Relaxed structures: Li2MgGeS4

In Li2MgGeS4, one Ge atom in 5 was replaced by Al, Ga or Sb. All runs used one cell of 40 atoms, in which the atoms and the lattice relaxed.

Li2MgGeS4 (I-4), relaxed in r2SCAN:
{"group": "I-4", "cell": {"a": 5.627, "c": 10.567}, "sites": [["Ge", "2d", 0, 0.5, 0.75], ["Li", "2a", 0, 0, 0], ["Li", "2c", 0, 0.5, 0.25], ["Mg", "2b", 0, 0, 0.5], ["S", "8g", 0.2271, 0.2678, 0.8699]]}

Li2MgGeS4 (I-4), relaxed in r2SCAN+D3(BJ)-ATM:
{"group": "I-4", "cell": {"a": 5.589, "c": 10.527}, "sites": [["Ge", "2d", 0, 0.5, 0.75], ["Li", "2a", 0, 0, 0], ["Li", "2c", 0, 0.5, 0.25], ["Mg", "2b", 0, 0, 0.5], ["S", "8g", 0.2276, 0.2658, 0.8699]]}

Li2MgGeS4 (I-4), relaxed in r2SCANh:
{"group": "I-4", "cell": {"a": 5.618, "c": 10.552}, "sites": [["Ge", "2d", 0, 0.5, 0.75], ["Li", "2a", 0, 0, 0], ["Li", "2c", 0, 0.5, 0.25], ["Mg", "2b", 0, 0, 0.5], ["S", "8g", 0.2269, 0.2682, 0.8697]]}

Al substituting for Ge in Li2MgGeS4 (I-4), 1 in 5, spin-polarized, relaxed in r2SCAN:
{"group": "I-4", "cell": {"a": 12.587, "c": 10.584}, "sites": [["Al", "2a", 0, 0, 0], ["Ge", "8g", 0.1003, 0.3003, 0.5009], ["Li", "2b", 0, 0, 0.5], ["Li", "2c", 0, 0.5, 0.25], ["Li", "8g", 0.0993, 0.2993, 0.0038], ["Li", "8g", 0.1025, 0.7999, 0.7492], ["Mg", "2d", 0, 0.5, 0.75], ["Mg", "8g", 0.0979, 0.7992, 0.2493], ["S", "8g", 0.0369, 0.6519, 0.3815], ["S", "8g", 0.0482, 0.1369, 0.1237], ["S", "8g", 0.0529, 0.163, 0.6206], ["S", "8g", 0.0621, 0.6481, 0.8798], ["S", "8g", 0.2389, 0.254, 0.3829]]}

Al substituting for Ge in Li2MgGeS4 (I-4), 1 in 5, spin-polarized, relaxed in PBEsol:
{"group": "I-4", "cell": {"a": 12.549, "c": 10.487}, "sites": [["Al", "2a", 0, 0, 0], ["Ge", "8g", 0.1001, 0.2998, 0.5014], ["Li", "2b", 0, 0, 0.5], ["Li", "2c", 0, 0.5, 0.25], ["Li", "8g", 0.0991, 0.2987, 0.0026], ["Li", "8g", 0.1021, 0.8011, 0.75], ["Mg", "2d", 0, 0.5, 0.75], ["Mg", "8g", 0.0971, 0.799, 0.2483], ["S", "8g", 0.038, 0.6507, 0.382], ["S", "8g", 0.0498, 0.1395, 0.1213], ["S", "8g", 0.0519, 0.1618, 0.6217], ["S", "8g", 0.0621, 0.6493, 0.8788], ["S", "8g", 0.2388, 0.2525, 0.3817]]}

Al substituting for Ge in Li2MgGeS4 (I-4), 1 in 5, spin-polarized, relaxed in r2SCAN+D3(BJ)-ATM:
{"group": "I-4", "cell": {"a": 12.504, "c": 10.538}, "sites": [["Al", "2a", 0, 0, 0], ["Ge", "8g", 0.1002, 0.3002, 0.5009], ["Li", "2b", 0, 0, 0.5], ["Li", "2c", 0, 0.5, 0.25], ["Li", "8g", 0.0992, 0.2993, 0.0038], ["Li", "8g", 0.1024, 0.7998, 0.7491], ["Mg", "2d", 0, 0.5, 0.75], ["Mg", "8g", 0.0978, 0.7992, 0.2491], ["S", "8g", 0.0375, 0.6512, 0.3814], ["S", "8g", 0.0491, 0.1376, 0.1235], ["S", "8g", 0.0522, 0.1623, 0.6207], ["S", "8g", 0.0616, 0.6488, 0.8797], ["S", "8g", 0.2395, 0.2533, 0.3828]]}

Al substituting for Ge in Li2MgGeS4 (I-4), 1 in 5, spin-polarized, relaxed in r2SCANh:
{"group": "I-4", "cell": {"a": 12.552, "c": 10.601}, "sites": [["Al", "2a", 0, 0, 0], ["Ge", "8g", 0.1006, 0.3006, 0.5008], ["Li", "2b", 0, 0, 0.5], ["Li", "2c", 0, 0.5, 0.25], ["Li", "8g", 0.0992, 0.2998, 0.004], ["Li", "8g", 0.1023, 0.7989, 0.7478], ["Mg", "2d", 0, 0.5, 0.75], ["Mg", "8g", 0.0982, 0.7992, 0.2501], ["S", "8g", 0.0365, 0.6519, 0.3815], ["S", "8g", 0.0483, 0.1352, 0.1256], ["S", "8g", 0.0531, 0.1634, 0.6198], ["S", "8g", 0.0619, 0.6481, 0.8802], ["S", "8g", 0.2394, 0.2546, 0.3834]]}

Al substituting for Ge in Li2MgGeS4 (I-4), 1 in 5, spin-polarized, relaxed in HSE06:
{"group": "I-4", "cell": {"a": 12.548, "c": 10.659}, "sites": [["Al", "2a", 0, 0, 0], ["Ge", "8g", 0.1008, 0.3009, 0.5005], ["Li", "2b", 0, 0, 0.5], ["Li", "2c", 0, 0.5, 0.25], ["Li", "8g", 0.0994, 0.3001, 0.0042], ["Li", "8g", 0.1021, 0.7982, 0.7472], ["Mg", "2d", 0, 0.5, 0.75], ["Mg", "8g", 0.0984, 0.7995, 0.2507], ["S", "8g", 0.0366, 0.6517, 0.3813], ["S", "8g", 0.0485, 0.1341, 0.1269], ["S", "8g", 0.053, 0.1635, 0.6191], ["S", "8g", 0.0614, 0.6482, 0.8807], ["S", "8g", 0.2401, 0.2548, 0.3836]]}

Ga substituting for Ge in Li2MgGeS4 (I-4), 1 in 5, relaxed in r2SCAN:
{"group": "I-4", "cell": {"a": 12.593, "c": 10.559}, "sites": [["Ga", "2a", 0, 0, 0], ["Ge", "8g", 0.1, 0.2998, 0.5011], ["Li", "2b", 0, 0, 0.5], ["Li", "2c", 0, 0.5, 0.25], ["Li", "8g", 0.0995, 0.2987, 0.0014], ["Li", "8g", 0.1011, 0.8014, 0.7501], ["Mg", "2d", 0, 0.5, 0.75], ["Mg", "8g", 0.0975, 0.7989, 0.2494], ["S", "8g", 0.0375, 0.6514, 0.3826], ["S", "8g", 0.049, 0.141, 0.1218], ["S", "8g", 0.0531, 0.1624, 0.6209], ["S", "8g", 0.0631, 0.6482, 0.8788], ["S", "8g", 0.2376, 0.2537, 0.3812]]}

Ga substituting for Ge in Li2MgGeS4 (I-4), 1 in 5, relaxed in PBEsol:
{"group": "I-4", "cell": {"a": 12.535, "c": 10.506}, "sites": [["Ga", "2a", 0, 0, 0], ["Ge", "8g", 0.1002, 0.2999, 0.5012], ["Li", "2b", 0, 0, 0.5], ["Li", "2c", 0, 0.5, 0.25], ["Li", "8g", 0.0994, 0.2987, 0.0012], ["Li", "8g", 0.1012, 0.8014, 0.7497], ["Mg", "2d", 0, 0.5, 0.75], ["Mg", "8g", 0.0972, 0.7988, 0.2493], ["S", "8g", 0.0382, 0.6501, 0.3825], ["S", "8g", 0.0504, 0.1415, 0.1217], ["S", "8g", 0.052, 0.1617, 0.6212], ["S", "8g", 0.0622, 0.6495, 0.8784], ["S", "8g", 0.2385, 0.2526, 0.3808]]}

Ga substituting for Ge in Li2MgGeS4 (I-4), 1 in 5, relaxed in r2SCAN+D3(BJ)-ATM:
{"group": "I-4", "cell": {"a": 12.507, "c": 10.517}, "sites": [["Ga", "2a", 0, 0, 0], ["Ge", "8g", 0.1001, 0.2998, 0.5011], ["Li", "2b", 0, 0, 0.5], ["Li", "2c", 0, 0.5, 0.25], ["Li", "8g", 0.0995, 0.2989, 0.0011], ["Li", "8g", 0.101, 0.8015, 0.7499], ["Mg", "2d", 0, 0.5, 0.75], ["Mg", "8g", 0.0975, 0.7988, 0.2494], ["S", "8g", 0.038, 0.6507, 0.3825], ["S", "8g", 0.0497, 0.1417, 0.1217], ["S", "8g", 0.0524, 0.1618, 0.6209], ["S", "8g", 0.0625, 0.6489, 0.8787], ["S", "8g", 0.2382, 0.2529, 0.381]]}

Ga substituting for Ge in Li2MgGeS4 (I-4), 1 in 5, relaxed in HSE06:
{"group": "I-4", "cell": {"a": 12.603, "c": 10.54}, "sites": [["Ga", "2a", 0, 0, 0], ["Ge", "8g", 0.0999, 0.2994, 0.5012], ["Li", "2b", 0, 0, 0.5], ["Li", "2c", 0, 0.5, 0.25], ["Li", "8g", 0.0998, 0.2994, 0.0015], ["Li", "8g", 0.1006, 0.8014, 0.7507], ["Mg", "2d", 0, 0.5, 0.75], ["Mg", "8g", 0.0977, 0.7986, 0.2487], ["S", "8g", 0.0373, 0.6517, 0.3827], ["S", "8g", 0.0492, 0.1419, 0.121], ["S", "8g", 0.0533, 0.1622, 0.6212], ["S", "8g", 0.0634, 0.6479, 0.879], ["S", "8g", 0.2371, 0.2532, 0.3811]]}

Sb substituting for Ge in Li2MgGeS4 (I-4), 1 in 5, spin-polarized, relaxed in r2SCAN:
{"group": "I-4", "cell": {"a": 12.611, "c": 10.719}, "sites": [["Ge", "8g", 0.1023, 0.3017, 0.5027], ["Li", "2b", 0, 0, 0.5], ["Li", "2c", 0, 0.5, 0.25], ["Li", "8g", 0.0982, 0.3029, 0.9974], ["Li", "8g", 0.1019, 0.7983, 0.7409], ["Mg", "2d", 0, 0.5, 0.75], ["Mg", "8g", 0.1002, 0.7933, 0.2572], ["S", "8g", 0.0356, 0.6485, 0.3871], ["S", "8g", 0.0524, 0.1529, 0.134], ["S", "8g", 0.0557, 0.1628, 0.619], ["S", "8g", 0.0631, 0.6491, 0.8756], ["S", "8g", 0.2394, 0.2565, 0.3834], ["Sb", "2a", 0, 0, 0]]}

Sb substituting for Ge in Li2MgGeS4 (I-4), 1 in 5, spin-polarized, relaxed in PBEsol:
{"group": "I-4", "cell": {"a": 12.554, "c": 10.663}, "sites": [["Ge", "8g", 0.1024, 0.3017, 0.5029], ["Li", "2b", 0, 0, 0.5], ["Li", "2c", 0, 0.5, 0.25], ["Li", "8g", 0.098, 0.3027, 0.9967], ["Li", "8g", 0.1017, 0.7986, 0.7407], ["Mg", "2d", 0, 0.5, 0.75], ["Mg", "8g", 0.1002, 0.7931, 0.2573], ["S", "8g", 0.0363, 0.647, 0.3873], ["S", "8g", 0.0534, 0.1536, 0.1339], ["S", "8g", 0.0546, 0.1619, 0.6193], ["S", "8g", 0.0625, 0.6506, 0.8749], ["S", "8g", 0.2401, 0.2553, 0.3831], ["Sb", "2a", 0, 0, 0]]}

Sb substituting for Ge in Li2MgGeS4 (I-4), 1 in 5, spin-polarized, relaxed in r2SCAN+D3(BJ)-ATM:
{"group": "I-4", "cell": {"a": 12.523, "c": 10.677}, "sites": [["Ge", "8g", 0.1024, 0.3017, 0.5028], ["Li", "2b", 0, 0, 0.5], ["Li", "2c", 0, 0.5, 0.25], ["Li", "8g", 0.0981, 0.3029, 0.9971], ["Li", "8g", 0.1018, 0.7984, 0.7408], ["Mg", "2d", 0, 0.5, 0.75], ["Mg", "8g", 0.1003, 0.7933, 0.2572], ["S", "8g", 0.036, 0.6477, 0.3871], ["S", "8g", 0.0531, 0.1536, 0.134], ["S", "8g", 0.055, 0.1622, 0.619], ["S", "8g", 0.0626, 0.65, 0.8754], ["S", "8g", 0.2401, 0.2557, 0.3834], ["Sb", "2a", 0, 0, 0]]}

Sb substituting for Ge in Li2MgGeS4 (I-4), 1 in 5, spin-polarized, relaxed in r2SCANh:
{"group": "I-4", "cell": {"a": 12.592, "c": 10.704}, "sites": [["Ge", "8g", 0.1023, 0.3017, 0.5027], ["Li", "2b", 0, 0, 0.5], ["Li", "2c", 0, 0.5, 0.25], ["Li", "8g", 0.0982, 0.3029, 0.9974], ["Li", "8g", 0.1019, 0.7983, 0.7409], ["Mg", "2d", 0, 0.5, 0.75], ["Mg", "8g", 0.1002, 0.7934, 0.2571], ["S", "8g", 0.0354, 0.6486, 0.3872], ["S", "8g", 0.0522, 0.1526, 0.1337], ["S", "8g", 0.0558, 0.163, 0.6188], ["S", "8g", 0.0632, 0.6491, 0.8758], ["S", "8g", 0.2392, 0.2565, 0.3836], ["Sb", "2a", 0, 0, 0]]}

Sb substituting for Ge in Li2MgGeS4 (I-4), 1 in 5, spin-polarized, relaxed in HSE06:
{"group": "I-4", "cell": {"a": 12.602, "c": 10.732}, "sites": [["Ge", "8g", 0.1023, 0.3016, 0.5026], ["Li", "2b", 0, 0, 0.5], ["Li", "2c", 0, 0.5, 0.25], ["Li", "8g", 0.0982, 0.3029, 0.9978], ["Li", "8g", 0.1019, 0.7983, 0.7412], ["Mg", "2d", 0, 0.5, 0.75], ["Mg", "8g", 0.1002, 0.7935, 0.257], ["S", "8g", 0.0355, 0.6486, 0.387], ["S", "8g", 0.0522, 0.1524, 0.1333], ["S", "8g", 0.0556, 0.1629, 0.6187], ["S", "8g", 0.063, 0.649, 0.8761], ["S", "8g", 0.2394, 0.2563, 0.3836], ["Sb", "2a", 0, 0, 0]]}
